Relaxed structures: In0.875Ga0.125As/AlAs0.5Sb0.5 on GaSb(001)

Each layer is strained to the substrate's lattice, and an alloy is one quasirandom cell.

A superlattice of the two layers (Al24As38Ga3In21Sb10), relaxed in r2SCAN:
96
Lattice="8.6394 0 0 0 8.6394 0 0 0 34.9559" pbc="T T T"
In 8.617 0.018 0.634
In 0.006 4.303 0.595
In 4.338 0.087 0.699
Ga 4.316 4.235 0.659
As 2.244 4.283 2.071
As 6.396 4.292 2.054
As 2.141 0.027 2.161
As 6.496 0.019 2.19
In 6.461 6.444 3.617
In 2.177 6.457 3.61
In 2.156 2.176 3.699
In 6.482 2.19 3.673
As 8.638 6.462 5.127
As 4.337 2.16 5.211
As 8.62 2.17 5.221
As 4.319 6.474 5.153
In 4.342 4.342 6.703
In 8.615 4.35 6.708
In 4.342 8.611 6.705
In 8.612 8.602 6.711
As 2.161 4.322 8.175
As 2.17 8.635 8.203
As 6.477 4.419 8.271
As 6.463 8.53 8.299
In 2.182 2.179 9.702
In 6.463 2.172 9.711
In 2.177 6.459 9.704
Ga 6.459 6.454 9.714
As 8.542 6.474 11.094
As 0.006 2.159 11.184
As 4.412 6.381 11.174
As 4.319 2.258 11.265
Ga 4.344 4.342 12.648
In 4.329 8.613 12.643
In 8.62 4.341 12.659
In 8.631 8.612 12.651
As 2.266 4.349 14.063
As 6.375 4.329 14.103
As 2.166 8.614 14.16
As 6.475 8.632 14.154
In 2.199 2.188 15.62
In 6.443 2.162 15.63
In 2.184 6.454 15.684
In 6.46 6.48 15.66
As 8.633 2.165 17.124
As 4.328 2.152 17.221
As 4.338 6.49 17.242
As 8.627 6.474 17.192
Al 8.554 4.291 18.437
Al 4.328 0.004 18.537
Al 8.633 0.03 18.464
Al 4.417 4.319 18.493
As 2.134 0.021 19.828
As 6.506 0.017 19.823
Sb 2.144 4.31 19.902
As 6.507 4.301 19.856
Al 6.571 6.493 21.134
Al 6.497 2.142 21.197
Al 2.15 2.034 21.307
Al 2.052 6.618 21.25
As 4.36 2.109 22.575
As 8.605 2.122 22.584
Sb 4.349 6.513 22.635
As 8.594 6.524 22.596
Al 8.627 4.314 23.864
Al 8.53 0.015 23.973
Al 4.327 4.176 23.976
Al 4.445 0.127 24.086
Sb 2.131 0.04 25.466
As 6.527 0.052 25.461
Sb 2.118 4.274 25.471
Sb 6.517 4.289 25.48
Al 6.492 6.618 26.846
Al 6.599 2.041 26.967
Al 2.156 6.484 26.965
Al 2.022 2.148 27.085
Sb 4.352 2.124 28.446
As 8.588 2.106 28.478
Sb 4.366 6.526 28.452
Sb 8.599 6.518 28.469
Al 8.51 4.198 29.837
Al 4.466 4.318 29.936
Al 8.624 0.108 29.99
Al 4.327 0.014 30.062
Sb 2.134 4.298 31.268
As 6.524 4.287 31.34
As 2.141 0.048 31.356
As 6.493 0.035 31.373
Al 6.585 6.475 32.633
Al 6.471 2.169 32.737
Al 2.043 6.571 32.681
Al 2.175 2.1 32.789
As 8.63 2.145 34.02
As 8.623 6.499 34.042
As 4.334 2.237 34.107
Sb 4.324 6.407 34.082
